Relaxed structures from a DFT study of Al(CH3)3 adsorbed on Al/Ni-terminated NiAl(110) precovered with 1.2 acac per nm²

They can include metastable forms and reference structures, such as a clean host or a free molecule. Learned potentials proposed many of the starting structures, and made any amorphous part.

A slab (Al57C13H23Ni56O4), relaxed in rev-vdW-DF2 with the first 56 atoms held:
153
Lattice="14.112 0 0 -4.704 11.6418 0 0 0 27.5" pbc="T T F"
Ni 0 0 6
Ni 7.056 0 6
Al 4.704 0.832 6
Al 11.76 0.832 6
Ni 2.352 1.663 6
Ni 9.408 1.663 6
Al 0 2.495 6
Al 7.056 2.495 6
Ni 4.704 3.326 6
Ni 11.76 3.326 6
Al 2.352 4.158 6
Al 9.408 4.158 6
Ni 0 4.989 6
Ni 7.056 4.989 6
Al -2.352 5.821 6
Al 4.704 5.821 6
Ni 2.352 6.652 6
Ni 9.408 6.652 6
Al 0 7.484 6
Al 7.056 7.484 6
Ni -2.352 8.316 6
Ni 4.704 8.316 6
Al 2.352 9.147 6
Al 9.408 9.147 6
Ni 0 9.979 6
Ni 7.056 9.979 6
Al -2.352 10.81 6
Al 4.704 10.81 6
Ni 3.528 0 8.037
Ni 10.584 0 8.037
Al 1.176 0.832 8.037
Al 8.232 0.832 8.037
Ni 5.88 1.663 8.037
Ni 12.936 1.663 8.037
Al 3.528 2.495 8.037
Al 10.584 2.495 8.037
Ni 1.176 3.326 8.037
Ni 8.232 3.326 8.037
Al -1.176 4.158 8.037
Al 5.88 4.158 8.037
Ni 3.528 4.989 8.037
Ni 10.584 4.989 8.037
Al 1.176 5.821 8.037
Al 8.232 5.821 8.037
Ni -1.176 6.652 8.037
Ni 5.88 6.652 8.037
Al 3.528 7.484 8.037
Al 10.584 7.484 8.037
Ni 1.176 8.316 8.037
Ni 8.232 8.316 8.037
Al -1.176 9.147 8.037
Al 5.88 9.147 8.037
Ni -3.528 9.979 8.037
Ni 3.528 9.979 8.037
Al 1.176 10.81 8.037
Al 8.232 10.81 8.037
Ni 14.094 0.011 10.037
Ni 2.339 1.671 10.019
Al 7.058 2.502 10.047
Ni 4.709 3.325 10.019
Ni 11.765 3.309 10.033
Ni 7.061 4.986 10.039
Al 11.742 5.807 10.025
Ni 9.402 6.659 10.039
Al 2.357 9.147 10.012
Al 4.705 0.837 10.056
Al 11.732 0.814 10.113
Ni 9.422 1.665 10.057
Al -0.01 2.488 10.061
Al 2.351 4.157 10.071
Al 9.407 4.167 10.059
Ni 0.002 4.985 10.059
Al 4.713 5.83 10.053
Ni 2.365 6.648 10.132
Al -0.005 7.477 10.073
Al 7.059 7.486 10.053
Ni -2.346 8.326 10.058
Ni 4.699 8.318 10.051
Al 9.403 9.145 10.052
Ni -0.004 9.989 10.128
Ni 7.055 9.995 10.061
Al -2.356 10.815 10.056
Al 4.743 10.841 10.095
Ni 2.343 11.63 10.059
Ni 3.533 0.019 11.943
Ni 3.563 5.005 11.949
Ni -1.243 6.608 11.924
Ni 1.244 8.349 11.895
Ni 3.501 9.946 11.892
Ni 12.919 1.646 12.027
Ni 5.869 1.685 11.958
Ni 1.168 3.303 11.967
Ni 8.223 3.339 11.981
Ni 10.588 5.021 11.977
Ni 5.882 6.637 11.968
Ni 8.228 8.316 11.986
Ni -3.523 9.977 11.955
Al 8.202 0.87 12.095
Al 10.574 2.561 12.129
Al 5.901 9.118 12.114
Al 1.183 0.824 12.187
Al 3.521 2.504 12.189
Al -1.189 4.134 12.17
Al 5.877 4.157 12.199
Al 8.23 5.825 12.195
Al 10.562 7.493 12.181
Al 8.267 10.791 12.151
Ni 10.56 0.032 12.347
Al 1.143 5.796 12.293
Al -1.181 9.115 12.331
Al 1.191 10.824 12.43
Al 3.556 7.489 12.508
O 1.356 6.095 14.07
O -0.873 9.202 14.14
Al 11.932 0.992 14.255
O 3.664 7.682 14.342
H 4.564 10.59 14.252
O 1.38 10.909 14.265
C 5.204 11.481 14.328
H 9.278 0.663 14.699
H 10.428 3.109 14.934
H -1.077 6.468 15.001
H -3.316 9.73 15.049
H 8.502 10.43 15.055
H 5.905 11.206 15.148
C 1.03 6.575 15.217
C -1.213 9.806 15.229
C 11.28 2.54 15.339
H 0.038 0.257 15.377
C 0.844 11.224 15.39
C 8.425 11.483 15.372
H 12.106 3.259 15.478
C 3.171 7.829 15.52
H 6.419 1.5 15.646
C -0.314 6.193 15.751
C -2.55 9.448 15.795
H -0.369 5.098 15.864
C 1.908 7.385 15.945
H -2.628 8.357 15.919
C -0.392 10.748 15.858
C 6.337 0.557 16.215
H 4.143 9.613 16.182
H 7.364 0.183 16.347
H 10.991 2.166 16.338
H 5.071 8.133 16.448
H 8.056 11.493 16.414
C 4.057 8.558 16.491
H -0.537 6.672 16.712
H -2.765 9.954 16.743
H -0.74 11.145 16.811
H 1.602 7.667 16.952
H 5.885 0.756 17.193
H 3.678 8.516 17.519

A slab (Al57C13H23Ni56O4), relaxed in rev-vdW-DF2 with the first 56 atoms held:
153
Lattice="14.112 0 0 -4.704 11.6418 0 0 0 27.5" pbc="T T F"
Ni 0 0 6
Ni 7.056 0 6
Al 4.704 0.832 6
Al 11.76 0.832 6
Ni 2.352 1.663 6
Ni 9.408 1.663 6
Al 0 2.495 6
Al 7.056 2.495 6
Ni 4.704 3.326 6
Ni 11.76 3.326 6
Al 2.352 4.158 6
Al 9.408 4.158 6
Ni 0 4.989 6
Ni 7.056 4.989 6
Al -2.352 5.821 6
Al 4.704 5.821 6
Ni 2.352 6.652 6
Ni 9.408 6.652 6
Al 0 7.484 6
Al 7.056 7.484 6
Ni -2.352 8.316 6
Ni 4.704 8.316 6
Al 2.352 9.147 6
Al 9.408 9.147 6
Ni 0 9.979 6
Ni 7.056 9.979 6
Al -2.352 10.81 6
Al 4.704 10.81 6
Ni 3.528 0 8.037
Ni 10.584 0 8.037
Al 1.176 0.832 8.037
Al 8.232 0.832 8.037
Ni 5.88 1.663 8.037
Ni 12.936 1.663 8.037
Al 3.528 2.495 8.037
Al 10.584 2.495 8.037
Ni 1.176 3.326 8.037
Ni 8.232 3.326 8.037
Al -1.176 4.158 8.037
Al 5.88 4.158 8.037
Ni 3.528 4.989 8.037
Ni 10.584 4.989 8.037
Al 1.176 5.821 8.037
Al 8.232 5.821 8.037
Ni -1.176 6.652 8.037
Ni 5.88 6.652 8.037
Al 3.528 7.484 8.037
Al 10.584 7.484 8.037
Ni 1.176 8.316 8.037
Ni 8.232 8.316 8.037
Al -1.176 9.147 8.037
Al 5.88 9.147 8.037
Ni -3.528 9.979 8.037
Ni 3.528 9.979 8.037
Al 1.176 10.81 8.037
Al 8.232 10.81 8.037
Al 11.76 0.821 10.046
Ni 9.419 1.662 10.04
Al 7.073 2.505 10.037
Ni 11.753 3.323 10.035
Ni -0.011 4.993 10.013
Ni 7.056 4.984 10.029
Al 4.706 5.83 10.038
Ni 9.411 6.644 10.024
Ni 2.353 6.659 10.015
Al 9.394 9.14 10.02
Al -2.359 10.803 10.048
Ni 0.009 0.011 10.056
Al 4.716 0.84 10.055
Ni 2.348 1.677 10.122
Al -0.007 2.493 10.056
Ni 4.694 3.329 10.064
Al 2.354 4.168 10.062
Al 9.407 4.157 10.07
Al 11.75 5.811 10.057
Al -0.006 7.479 10.061
Al 7.057 7.474 10.07
Ni -2.343 8.315 10.067
Ni 4.728 8.343 10.091
Al 2.359 9.151 10.059
Ni 0.006 9.976 10.141
Ni 7.023 9.953 10.093
Al 4.707 10.819 10.051
Ni 2.347 11.626 10.068
Ni 3.521 -0.001 11.895
Ni 5.917 1.702 11.926
Ni 1.161 3.336 11.932
Ni 1.173 8.31 11.939
Ni -3.564 9.942 11.913
Ni 12.912 1.662 11.956
Ni 8.232 3.32 11.992
Ni 3.544 5.026 11.955
Ni 10.585 4.98 11.992
Ni -1.189 6.621 11.958
Ni 5.862 6.637 11.961
Ni 8.259 8.318 11.952
Ni 3.566 10.007 11.997
Ni 5.887 11.641 11.969
Al 8.234 10.815 12.138
Al 8.24 0.837 12.159
Al 10.585 2.494 12.191
Al -1.17 4.148 12.192
Al 5.897 4.173 12.18
Al 1.173 5.821 12.18
Al 8.228 5.822 12.183
Al 3.51 7.499 12.156
Al 10.569 7.458 12.171
Al 1.166 0.807 12.383
Al 3.555 2.511 12.36
Al -1.198 9.12 12.363
Al 1.211 10.827 12.406
Al 5.894 9.118 12.477
O 1.091 0.775 14.224
O 3.383 2.446 14.191
O -1.174 9.228 14.182
O 1.024 11.033 14.221
Al 4.146 10.063 14.399
H 7.219 9.047 14.501
C 6.128 8.926 14.619
H 5.932 7.868 14.849
H 3.416 5.011 14.936
H 10.337 0.434 15.077
H 8.659 0.978 15.101
H 5.999 1.765 15.232
C 2.793 3.012 15.188
H 3.352 7.691 15.165
H -3.62 9.608 15.159
C -1.525 9.882 15.234
C 9.311 0.123 15.341
H 12.82 1.354 15.3
C 0.818 1.47 15.272
H 2.019 8.85 15.319
C 0.408 11.477 15.262
C 3.104 8.728 15.453
H 5.911 9.516 15.532
C 1.594 2.541 15.742
C 3.449 4.241 15.733
C -0.793 10.952 15.76
H 4.516 4.049 15.927
C -2.8 9.435 15.881
C 5.776 0.976 15.971
C 13.659 1.096 15.974
H 13.615 0.006 16.119
H -2.763 8.351 16.062
H 6.742 0.642 16.381
H 4.57 11.617 16.437
H 3.338 8.835 16.528
H 1.222 3.064 16.623
H 2.961 4.629 16.634
H -1.192 11.423 16.658
H 5.158 1.38 16.781
H -3.011 9.966 16.817
H -0.585 1.611 16.932

A slab (Al57C13H23Ni56O4), relaxed in rev-vdW-DF2 with the first 56 atoms held:
153
Lattice="14.112 0 0 -4.704 11.6418 0 0 0 27.5" pbc="T T F"
Ni 0 0 6
Ni 7.056 0 6
Al 4.704 0.832 6
Al 11.76 0.832 6
Ni 2.352 1.663 6
Ni 9.408 1.663 6
Al 0 2.495 6
Al 7.056 2.495 6
Ni 4.704 3.326 6
Ni 11.76 3.326 6
Al 2.352 4.158 6
Al 9.408 4.158 6
Ni 0 4.989 6
Ni 7.056 4.989 6
Al -2.352 5.821 6
Al 4.704 5.821 6
Ni 2.352 6.652 6
Ni 9.408 6.652 6
Al 0 7.484 6
Al 7.056 7.484 6
Ni -2.352 8.316 6
Ni 4.704 8.316 6
Al 2.352 9.147 6
Al 9.408 9.147 6
Ni 0 9.979 6
Ni 7.056 9.979 6
Al -2.352 10.81 6
Al 4.704 10.81 6
Ni 3.528 0 8.037
Ni 10.584 0 8.037
Al 1.176 0.832 8.037
Al 8.232 0.832 8.037
Ni 5.88 1.663 8.037
Ni 12.936 1.663 8.037
Al 3.528 2.495 8.037
Al 10.584 2.495 8.037
Ni 1.176 3.326 8.037
Ni 8.232 3.326 8.037
Al -1.176 4.158 8.037
Al 5.88 4.158 8.037
Ni 3.528 4.989 8.037
Ni 10.584 4.989 8.037
Al 1.176 5.821 8.037
Al 8.232 5.821 8.037
Ni -1.176 6.652 8.037
Ni 5.88 6.652 8.037
Al 3.528 7.484 8.037
Al 10.584 7.484 8.037
Ni 1.176 8.316 8.037
Ni 8.232 8.316 8.037
Al -1.176 9.147 8.037
Al 5.88 9.147 8.037
Ni -3.528 9.979 8.037
Ni 3.528 9.979 8.037
Al 1.176 10.81 8.037
Al 8.232 10.81 8.037
Ni 14.094 0.011 10.037
Ni 2.34 1.67 10.019
Al 7.058 2.502 10.047
Ni 4.708 3.326 10.02
Ni 11.764 3.31 10.031
Ni 7.059 4.987 10.04
Al 11.742 5.808 10.025
Ni 9.401 6.66 10.039
Al 2.356 9.147 10.014
Al 4.705 0.838 10.056
Al 11.732 0.815 10.113
Ni 9.422 1.665 10.057
Al -0.01 2.488 10.06
Al 2.352 4.157 10.072
Al 9.406 4.167 10.059
Ni 0.004 4.986 10.06
Al 4.712 5.83 10.053
Ni 2.364 6.648 10.129
Al -0.005 7.477 10.071
Al 7.057 7.486 10.054
Ni -2.346 8.327 10.059
Ni 4.698 8.319 10.05
Al 9.402 9.145 10.052
Ni -0.004 9.989 10.126
Ni 7.054 9.995 10.062
Al -2.357 10.815 10.056
Al 4.742 10.841 10.095
Ni 2.343 11.63 10.058
Ni 3.531 0.017 11.942
Ni 3.563 5.008 11.95
Ni -1.241 6.61 11.923
Ni 1.237 8.345 11.896
Ni 3.499 9.947 11.893
Ni 12.919 1.647 12.026
Ni 5.869 1.685 11.959
Ni 1.166 3.301 11.965
Ni 8.222 3.339 11.981
Ni 10.587 5.022 11.976
Ni 5.877 6.638 11.971
Ni 8.228 8.317 11.987
Ni -3.522 9.977 11.955
Al 8.201 0.869 12.095
Al 10.574 2.562 12.128
Al 5.899 9.116 12.114
Al 1.183 0.824 12.187
Al 3.521 2.504 12.188
Al -1.191 4.134 12.168
Al 5.876 4.157 12.199
Al 8.229 5.826 12.194
Al 10.562 7.493 12.18
Al 8.268 10.791 12.151
Ni 10.563 0.031 12.345
Al 1.145 5.797 12.299
Al -1.179 9.116 12.34
Al 1.191 10.823 12.43
Al 3.552 7.49 12.514
O 1.33 6.048 14.086
O -0.91 9.18 14.156
Al 11.927 1 14.254
O 3.619 7.685 14.349
H 4.59 10.572 14.251
O 1.341 10.898 14.268
C 5.214 11.474 14.328
H 9.273 0.646 14.697
H 10.393 3.098 14.927
H -1.113 6.407 15.007
H -3.351 9.672 15.091
H 8.509 10.451 15.062
C 0.992 6.548 15.221
C -1.247 9.791 15.241
H 5.915 11.209 15.153
C 11.258 2.546 15.33
H 0.045 0.281 15.37
C 0.789 11.246 15.376
C 8.432 11.505 15.374
H 12.07 3.281 15.46
C 3.104 7.857 15.514
H 6.297 1.556 15.576
C -0.346 6.149 15.759
C -2.569 9.412 15.828
C -0.442 10.763 15.849
H -0.384 5.055 15.881
C 1.846 7.393 15.936
H -2.623 8.321 15.962
C 6.253 0.625 16.171
H 3.958 9.702 16.163
H 7.293 0.292 16.306
H 10.981 2.174 16.334
H 4.989 8.29 16.424
H 8.07 11.521 16.418
C 3.949 8.644 16.476
H -0.578 6.633 16.716
H -2.782 9.92 16.775
H -0.799 11.175 16.792
H 1.524 7.694 16.932
H 5.798 0.834 17.146
H 3.581 8.581 17.506

A slab (Al57C13H23Ni56O4), relaxed in rev-vdW-DF2 with the first 56 atoms held:
153
Lattice="14.112 0 0 -4.704 11.6418 0 0 0 27.5" pbc="T T F"
Ni 0 0 6
Ni 7.056 0 6
Al 4.704 0.832 6
Al 11.76 0.832 6
Ni 2.352 1.663 6
Ni 9.408 1.663 6
Al 0 2.495 6
Al 7.056 2.495 6
Ni 4.704 3.326 6
Ni 11.76 3.326 6
Al 2.352 4.158 6
Al 9.408 4.158 6
Ni 0 4.989 6
Ni 7.056 4.989 6
Al -2.352 5.821 6
Al 4.704 5.821 6
Ni 2.352 6.652 6
Ni 9.408 6.652 6
Al 0 7.484 6
Al 7.056 7.484 6
Ni -2.352 8.316 6
Ni 4.704 8.316 6
Al 2.352 9.147 6
Al 9.408 9.147 6
Ni 0 9.979 6
Ni 7.056 9.979 6
Al -2.352 10.81 6
Al 4.704 10.81 6
Ni 3.528 0 8.037
Ni 10.584 0 8.037
Al 1.176 0.832 8.037
Al 8.232 0.832 8.037
Ni 5.88 1.663 8.037
Ni 12.936 1.663 8.037
Al 3.528 2.495 8.037
Al 10.584 2.495 8.037
Ni 1.176 3.326 8.037
Ni 8.232 3.326 8.037
Al -1.176 4.158 8.037
Al 5.88 4.158 8.037
Ni 3.528 4.989 8.037
Ni 10.584 4.989 8.037
Al 1.176 5.821 8.037
Al 8.232 5.821 8.037
Ni -1.176 6.652 8.037
Ni 5.88 6.652 8.037
Al 3.528 7.484 8.037
Al 10.584 7.484 8.037
Ni 1.176 8.316 8.037
Ni 8.232 8.316 8.037
Al -1.176 9.147 8.037
Al 5.88 9.147 8.037
Ni -3.528 9.979 8.037
Ni 3.528 9.979 8.037
Al 1.176 10.81 8.037
Al 8.232 10.81 8.037
Ni 14.086 0.007 10.023
Al 7.068 2.501 10.033
Ni 11.771 3.312 10.042
Al 9.415 4.171 10.049
Ni -0.008 4.978 10.025
Al 11.757 5.819 10.048
Ni 2.355 6.653 10.005
Ni 9.409 6.657 10.028
Al 7.063 7.483 10.049
Ni 4.709 8.332 10.02
Al 2.346 9.138 10.042
Al 9.403 9.139 10.05
Al -2.369 10.81 10.032
Ni 2.352 11.618 10.044
Al 4.704 0.829 10.053
Al 11.731 0.812 10.121
Ni 2.354 1.682 10.052
Ni 9.429 1.662 10.051
Al -0.007 2.485 10.059
Ni 4.704 3.333 10.134
Al 2.347 4.157 10.059
Ni 7.04 4.976 10.078
Al 4.709 5.831 10.06
Al -0.002 7.473 10.062
Ni -2.331 8.327 10.079
Ni -0.004 9.973 10.145
Ni 7.049 9.991 10.073
Al 4.738 10.839 10.116
Ni 5.89 1.682 11.909
Ni 3.521 4.996 11.937
Ni 1.185 8.3 11.944
Ni 3.493 9.945 11.928
Ni -3.514 9.969 11.943
Ni -1.207 11.623 11.908
Ni 12.924 1.657 12.025
Ni 1.163 3.323 11.958
Ni 8.241 3.335 11.951
Ni 10.6 5.012 11.979
Ni -1.183 6.63 11.961
Ni 5.891 6.653 11.964
Ni 8.228 8.317 11.985
Al 8.207 0.865 12.107
Al 10.579 2.552 12.135
Al 5.88 9.109 12.136
Al 8.275 10.788 12.147
Al 1.162 0.815 12.159
Al -1.167 4.157 12.188
Al 1.181 5.82 12.185
Al 8.252 5.828 12.175
Al 3.528 7.472 12.19
Al 10.57 7.482 12.175
Ni 10.583 0.021 12.377
Al 3.515 2.466 12.39
Al 5.906 4.159 12.416
Al -1.175 9.121 12.421
Al 1.19 10.829 12.385
O 3.465 2.48 14.231
O 5.75 4.138 14.248
O -1.204 9.129 14.246
O 1.046 10.856 14.203
Al 11.99 0.945 14.27
H 4.67 10.567 14.337
C 5.275 11.485 14.387
H 9.317 0.654 14.732
H 10.581 3.096 14.988
H 8.476 10.324 15.03
H 5.841 6.68 15.058
H 0.152 0.071 15.22
H 5.991 1.654 15.185
H 1.047 3.014 15.209
C 5.151 4.695 15.243
H 5.969 11.257 15.23
C 3.154 3.181 15.265
C 0.514 11.323 15.276
C 8.511 11.389 15.318
C 11.439 2.518 15.369
C -1.411 9.718 15.368
H 12.281 3.226 15.465
H -3.483 9.308 15.594
C 3.927 4.243 15.759
C 5.832 5.889 15.833
C 5.939 0.828 15.916
C 1.863 2.81 15.928
C -0.649 10.793 15.854
H 6.886 5.654 16.046
H 6.978 0.531 16.135
H 1.845 1.726 16.119
C -2.554 9.175 16.172
H -2.415 8.092 16.309
H 11.182 2.163 16.383
H 8.236 11.457 16.386
H 3.541 4.763 16.635
H 5.336 6.265 16.736
H 5.453 1.178 16.834
H -0.959 11.219 16.808
H 1.68 3.362 16.857
H -2.66 9.664 17.148

A slab (Al57C13H23Ni56O4), relaxed in rev-vdW-DF2 with the first 56 atoms held:
153
Lattice="14.112 0 0 -4.704 11.6418 0 0 0 27.5" pbc="T T F"
Ni 0 0 6
Ni 7.056 0 6
Al 4.704 0.832 6
Al 11.76 0.832 6
Ni 2.352 1.663 6
Ni 9.408 1.663 6
Al 0 2.495 6
Al 7.056 2.495 6
Ni 4.704 3.326 6
Ni 11.76 3.326 6
Al 2.352 4.158 6
Al 9.408 4.158 6
Ni 0 4.989 6
Ni 7.056 4.989 6
Al -2.352 5.821 6
Al 4.704 5.821 6
Ni 2.352 6.652 6
Ni 9.408 6.652 6
Al 0 7.484 6
Al 7.056 7.484 6
Ni -2.352 8.316 6
Ni 4.704 8.316 6
Al 2.352 9.147 6
Al 9.408 9.147 6
Ni 0 9.979 6
Ni 7.056 9.979 6
Al -2.352 10.81 6
Al 4.704 10.81 6
Ni 3.528 0 8.037
Ni 10.584 0 8.037
Al 1.176 0.832 8.037
Al 8.232 0.832 8.037
Ni 5.88 1.663 8.037
Ni 12.936 1.663 8.037
Al 3.528 2.495 8.037
Al 10.584 2.495 8.037
Ni 1.176 3.326 8.037
Ni 8.232 3.326 8.037
Al -1.176 4.158 8.037
Al 5.88 4.158 8.037
Ni 3.528 4.989 8.037
Ni 10.584 4.989 8.037
Al 1.176 5.821 8.037
Al 8.232 5.821 8.037
Ni -1.176 6.652 8.037
Ni 5.88 6.652 8.037
Al 3.528 7.484 8.037
Al 10.584 7.484 8.037
Ni 1.176 8.316 8.037
Ni 8.232 8.316 8.037
Al -1.176 9.147 8.037
Al 5.88 9.147 8.037
Ni -3.528 9.979 8.037
Ni 3.528 9.979 8.037
Al 1.176 10.81 8.037
Al 8.232 10.81 8.037
Ni 9.415 1.665 10.041
Al 7.076 2.51 10.038
Ni 11.754 3.323 10.037
Ni -0.01 4.99 10.016
Ni 7.062 4.994 10.038
Ni 2.362 6.649 10.015
Ni 9.402 6.645 10.035
Ni 4.711 8.318 10.04
Al 9.387 9.132 10.037
Ni 7.05 9.975 10.039
Ni 0.001 0.008 10.063
Al 4.717 0.842 10.054
Al 11.754 0.825 10.058
Ni 2.346 1.673 10.121
Al -0.006 2.49 10.06
Ni 4.696 3.328 10.065
Al 2.356 4.162 10.062
Al 9.41 4.157 10.072
Al 4.716 5.828 10.058
Al 11.749 5.811 10.059
Al -0.003 7.475 10.058
Al 7.056 7.483 10.072
Ni -2.347 8.314 10.07
Al 2.36 9.148 10.064
Ni 0.003 9.973 10.133
Al -2.366 10.802 10.051
Al 4.713 10.816 10.059
Ni 2.355 11.639 10.06
Ni 3.52 0 11.892
Ni 5.927 1.702 11.925
Ni 1.168 3.331 11.939
Ni 1.177 8.29 11.941
Ni -3.576 9.946 11.921
Ni 12.919 1.656 11.964
Ni 8.233 3.326 11.993
Ni 3.54 5.011 11.959
Ni 10.59 4.979 11.996
Ni -1.181 6.624 11.96
Ni 5.878 6.658 11.997
Ni 8.236 8.312 11.992
Ni 3.556 9.981 11.966
Ni 5.885 11.64 11.994
Al 8.257 0.84 12.182
Al 10.587 2.492 12.197
Al -1.167 4.145 12.195
Al 5.897 4.176 12.175
Al 1.179 5.812 12.185
Al 8.233 5.819 12.196
Al 3.522 7.488 12.191
Al 10.566 7.457 12.172
Al 5.886 9.144 12.204
Al 8.215 10.798 12.178
Al -1.194 9.121 12.342
Al 1.216 10.829 12.305
Al 1.162 0.805 12.394
Al 3.558 2.502 12.382
O 0.926 10.802 14.1
O 1.206 0.797 14.239
O 3.502 2.463 14.226
O -1.375 9.219 14.16
H 3.583 5.013 15.055
H -0.029 6.99 15.088
H 2.78 9.068 15.132
H 12.894 1.426 15.172
C 2.902 3.021 15.224
C 0.889 1.528 15.254
C 0.6 11.111 15.292
H 5.854 1.502 15.379
C -1.438 9.635 15.362
H -3.529 9.71 15.648
C 1.671 2.588 15.735
H 7.15 0.388 15.843
C 3.591 4.21 15.818
C 6.071 0.577 15.942
C -0.419 1.202 15.904
H 4.649 3.978 16.01
H -2.806 8.143 16.037
C -0.459 10.46 15.974
H 13.63 0.122 16.106
C -2.66 9.229 16.129
C 0.094 6.941 16.183
C 2.763 8.955 16.229
H 0.755 6.077 16.38
H 3.417 8.095 16.462
H 1.283 3.128 16.599
H -0.887 6.696 16.622
H 3.11 4.573 16.734
H 3.243 9.843 16.67
H -0.597 1.77 16.824
Al 0.963 8.549 16.946
H 5.806 0.714 16.998
H -0.697 10.833 16.971
H -2.615 9.515 17.186
C 0.543 9.065 18.811
H -0.533 9.007 19.044
H 0.885 10.083 19.06
H 1.051 8.386 19.518

A slab (Al57C13H23Ni56O4), relaxed in rev-vdW-DF2 with the first 56 atoms held:
153
Lattice="14.112 0 0 -4.704 11.6418 0 0 0 30" pbc="T T F"
Ni 0 0 6
Ni 7.056 0 6
Al 4.704 0.832 6
Al 11.76 0.832 6
Ni 2.352 1.663 6
Ni 9.408 1.663 6
Al 0 2.495 6
Al 7.056 2.495 6
Ni 4.704 3.326 6
Ni 11.76 3.326 6
Al 2.352 4.158 6
Al 9.408 4.158 6
Ni 0 4.989 6
Ni 7.056 4.989 6
Al -2.352 5.821 6
Al 4.704 5.821 6
Ni 2.352 6.652 6
Ni 9.408 6.652 6
Al 0 7.484 6
Al 7.056 7.484 6
Ni -2.352 8.316 6
Ni 4.704 8.316 6
Al 2.352 9.147 6
Al 9.408 9.147 6
Ni 0 9.979 6
Ni 7.056 9.979 6
Al -2.352 10.81 6
Al 4.704 10.81 6
Ni 3.528 0 8.037
Ni 10.584 0 8.037
Al 1.176 0.832 8.037
Al 8.232 0.832 8.037
Ni 5.88 1.663 8.037
Ni 12.936 1.663 8.037
Al 3.528 2.495 8.037
Al 10.584 2.495 8.037
Ni 1.176 3.326 8.037
Ni 8.232 3.326 8.037
Al -1.176 4.158 8.037
Al 5.88 4.158 8.037
Ni 3.528 4.989 8.037
Ni 10.584 4.989 8.037
Al 1.176 5.821 8.037
Al 8.232 5.821 8.037
Ni -1.176 6.652 8.037
Ni 5.88 6.652 8.037
Al 3.528 7.484 8.037
Al 10.584 7.484 8.037
Ni 1.176 8.316 8.037
Ni 8.232 8.316 8.037
Al -1.176 9.147 8.037
Al 5.88 9.147 8.037
Ni -3.528 9.979 8.037
Ni 3.528 9.979 8.037
Al 1.176 10.81 8.037
Al 8.232 10.81 8.037
Al 11.774 0.841 10.05
Ni 2.358 1.665 10.039
Al 0.02 2.507 10.038
Ni 4.697 3.324 10.036
Ni 0.006 4.993 10.037
Ni 7.046 4.993 10.015
Ni 2.347 6.646 10.038
Ni 9.417 6.652 10.018
Ni -2.344 8.316 10.038
Al 2.333 9.132 10.038
Ni -0.006 9.974 10.04
Ni 7.056 0.005 10.055
Al 4.698 0.824 10.056
Ni 9.403 1.672 10.126
Al 7.05 2.489 10.062
Ni 11.752 3.327 10.066
Al 2.353 4.157 10.072
Al 9.413 4.164 10.06
Al -2.341 5.828 10.058
Al 4.694 5.814 10.06
Al 0 7.482 10.073
Al 7.054 7.478 10.061
Ni 4.712 8.317 10.069
Al 9.415 9.149 10.063
Ni 7.06 9.972 10.128
Al -2.345 10.815 10.058
Al 4.692 10.802 10.056
Ni 9.407 11.634 10.066
Ni 10.596 0.005 11.891
Ni 12.981 1.691 11.924
Ni 8.23 3.338 11.937
Ni 8.237 8.301 11.946
Ni 3.483 9.941 11.924
Ni 5.857 1.656 11.962
Ni 1.175 3.323 11.993
Ni 3.532 4.979 11.996
Ni 10.595 5.012 11.958
Ni 5.876 6.631 11.962
Ni -1.179 6.655 11.998
Ni 1.18 8.311 11.993
Ni -3.505 9.979 11.964
Ni -1.172 11.639 11.992
Al 1.2 0.837 12.176
Al 3.528 2.493 12.195
Al 5.889 4.148 12.186
Al -1.158 4.173 12.171
Al 1.177 5.818 12.195
Al 8.233 5.817 12.186
Al 3.515 7.459 12.174
Al 10.578 7.49 12.191
Al -1.172 9.144 12.198
Al 1.161 10.798 12.174
Al 8.216 0.802 12.361
Al 10.615 2.504 12.386
Al 5.864 9.123 12.376
Al 8.264 10.817 12.378
O 8.337 0.876 14.197
O 10.634 2.522 14.229
O 5.799 9.274 14.193
O 8.123 10.874 14.196
H 5.906 1.645 15.024
C 8.003 1.583 15.222
H 13.173 1.652 15.215
H 3.419 9.795 15.213
C 10.07 2.997 15.284
H 10.826 4.969 15.277
C 5.531 9.948 15.255
C 7.591 11.369 15.257
C 6.643 1.322 15.786
C 8.829 2.569 15.78
C 6.361 10.947 15.781
H 6.489 0.241 15.923
C 13.081 0.812 15.927
C 4.238 9.598 15.929
C 10.813 4.105 15.966
H -0.01 0.456 16.129
H 11.864 3.816 16.117
H 4.217 8.518 16.139
H 6.457 1.853 16.727
H 8.462 3.066 16.677
H 6.02 11.439 16.692
H 12.616 1.163 16.856
H 10.362 4.403 16.919
H 4.072 10.17 16.851
H 2.076 11.255 18.454
H 8.378 0.155 19.03
C 2.728 11.324 19.338
H 1.332 7.797 19.352
H 6.935 0.386 20.029
H 5.428 8.897 20.114
Al 2.958 9.575 20.207
C 1.42 8.359 20.299
H 0.468 8.898 20.424
C 4.712 9.077 20.934
H 1.498 7.612 21.103
H 5.147 9.889 21.54
H 4.694 8.167 21.552
